Relaxed structures from a DFT study of the etch step (*O)2(*SiH)SiH + H(g) → (*O)(*SiH)SiH• + *OH (H• breaking the Si-O back bond, from the O side; O inserted in two of its back bonds) on Si(100)-(2×1), with one H on each dimer atom

They can include metastable forms, forms that only their symmetry keeps from distorting, and reference structures, such as a clean host or a free molecule. Many lattices were held, and may come from another functional. Learned potentials proposed many of the starting structures, and made any amorphous part.

A slab (25 H, 2 O and 56 Si atoms, net moment 1 μB), relaxed in r2SCAN+rVV10 with the first 32 atoms held:
83
Lattice="10.8715 0 0 0 10.8715 0 0 0 25" pbc="T T F"
H 0.806 0.806 6.005
H 6.239 0.804 6
H 1.912 1.912 6.005
H 7.35 1.914 6
H 3.524 3.524 6.005
H 8.957 3.522 6
H 4.63 4.63 6.005
H 10.068 4.632 6
H 0.804 6.239 6
H 6.242 6.242 6.005
H 7.348 7.348 6.005
H 1.914 7.35 6
H 3.522 8.957 6
H 8.959 8.959 6.005
H 4.632 10.068 6
H 10.066 10.066 6.005
Si 0 0 6.928
Si 5.436 0 6.928
Si 2.718 2.718 6.928
Si 8.154 2.718 6.928
Si 0 5.436 6.928
Si 5.436 5.436 6.928
Si 2.718 8.154 6.928
Si 8.154 8.154 6.928
Si 4.077 1.359 8.287
Si 9.513 1.359 8.287
Si 1.359 4.077 8.287
Si 6.795 4.077 8.287
Si 4.077 6.795 8.287
Si 9.513 6.795 8.287
Si 1.359 9.513 8.287
Si 6.795 9.513 8.287
Si 8.129 0.024 9.636
Si 0.002 2.726 9.637
Si 5.445 2.701 9.648
Si 8.152 5.422 9.616
Si 2.703 5.454 9.643
Si 0.042 8.116 9.636
Si 5.408 8.174 9.643
Si 2.733 0.001 9.676
Si 4.069 4.082 10.945
Si 6.793 6.798 10.922
Si 9.536 9.514 10.881
Si 1.401 1.43 11.003
Si 9.479 4.055 10.987
Si 6.778 1.353 11.07
Si 1.367 6.77 11.086
Si 4.07 9.494 11.091
Si 5.462 5.404 12.249
Si 8.168 8.174 12.198
Si 0.031 10.851 12.206
Si 8.186 2.699 12.424
Si 2.722 2.856 12.401
Si 10.784 5.406 12.375
Si 5.411 0.008 12.475
Si 2.737 8.11 12.519
Si 9.562 1.213 13.663
Si 6.808 4.129 13.697
Si 9.445 6.872 13.662
Si 6.914 9.486 13.673
Si 1.301 9.574 13.717
Si 4.013 1.449 13.773
Si 1.125 3.998 13.811
Si 4.324 6.792 13.752
Si 0.409 2.089 14.935
Si 7.706 5.944 14.928
Si 6.093 7.727 14.927
Si 10.376 8.636 14.909
Si 8.678 10.343 14.917
Si 2.2 0.491 14.952
O 3.705 5.848 15.001
Si 5.333 2.919 15.061
O 1.356 4.969 15.126
H 2.102 5.596 15.102
H 6.104 2.2 16.119
Si 4.355 4.767 16.095
H -0.001 2.462 16.32
H 8.118 5.57 16.311
H 5.634 8.085 16.303
H 10.741 8.24 16.3
H 8.294 10.736 16.303
H 2.55 0.107 16.351
H 3.324 4.579 17.149

A slab (25 H, 2 O and 56 Si atoms, net moment 1 μB), relaxed in r2SCAN+rVV10 with the first 32 atoms held:
83
Lattice="10.8715 0 0 0 10.8715 0 0 0 25" pbc="T T F"
H 0.806 0.806 6.005
H 6.239 0.804 6
H 1.912 1.912 6.005
H 7.35 1.914 6
H 3.524 3.524 6.005
H 8.957 3.522 6
H 4.63 4.63 6.005
H 10.068 4.632 6
H 0.804 6.239 6
H 6.242 6.242 6.005
H 7.348 7.348 6.005
H 1.914 7.35 6
H 3.522 8.957 6
H 8.959 8.959 6.005
H 4.632 10.068 6
H 10.066 10.066 6.005
Si 0 0 6.928
Si 5.436 0 6.928
Si 2.718 2.718 6.928
Si 8.154 2.718 6.928
Si 0 5.436 6.928
Si 5.436 5.436 6.928
Si 2.718 8.154 6.928
Si 8.154 8.154 6.928
Si 4.077 1.359 8.287
Si 9.513 1.359 8.287
Si 1.359 4.077 8.287
Si 6.795 4.077 8.287
Si 4.077 6.795 8.287
Si 9.513 6.795 8.287
Si 1.359 9.513 8.287
Si 6.795 9.513 8.287
Si 2.733 0 9.617
Si 8.131 0.024 9.636
Si 5.453 2.709 9.648
Si 10.85 2.745 9.643
Si 2.7 5.452 9.643
Si 0.038 8.113 9.636
Si 5.428 8.152 9.638
Si 8.152 5.422 9.675
Si 1.357 1.361 10.92
Si 4.073 4.087 10.944
Si 9.514 9.491 10.882
Si 6.728 6.756 11.002
Si 4.098 9.543 10.991
Si 6.801 1.376 11.069
Si 9.529 4.084 11.09
Si 1.385 6.789 11.086
Si 2.751 2.693 12.246
Si 8.179 8.124 12.207
Si 10.854 10.859 12.2
Si 5.302 5.436 12.397
Si 2.748 8.238 12.384
Si 5.458 10.839 12.423
Si 8.144 2.744 12.478
Si 0.042 5.419 12.513
Si 9.542 1.243 13.675
Si 4.027 1.347 13.693
Si 1.361 3.835 13.743
Si 9.456 6.855 13.717
Si 6.949 9.468 13.663
Si 1.284 9.583 13.666
Si 6.708 4.148 13.772
Si 4.169 7.031 13.815
Si 2.212 0.456 14.927
Si 0.432 2.066 14.924
Si 6.076 7.752 14.937
Si 10.392 8.652 14.913
Si 8.688 10.352 14.919
O 2.302 4.463 14.989
Si 7.669 5.957 14.955
Si 5.235 2.826 15.055
H 2.572 6.07 15.114
O 3.228 6.79 15.149
H 5.943 2.061 16.125
Si 3.371 3.786 16.079
H 2.583 0.049 16.313
H 0.08 2.524 16.301
H 5.698 8.159 16.32
H 10.788 8.286 16.303
H 8.29 10.735 16.305
H 8.055 5.603 16.352
H 3.536 4.783 17.17
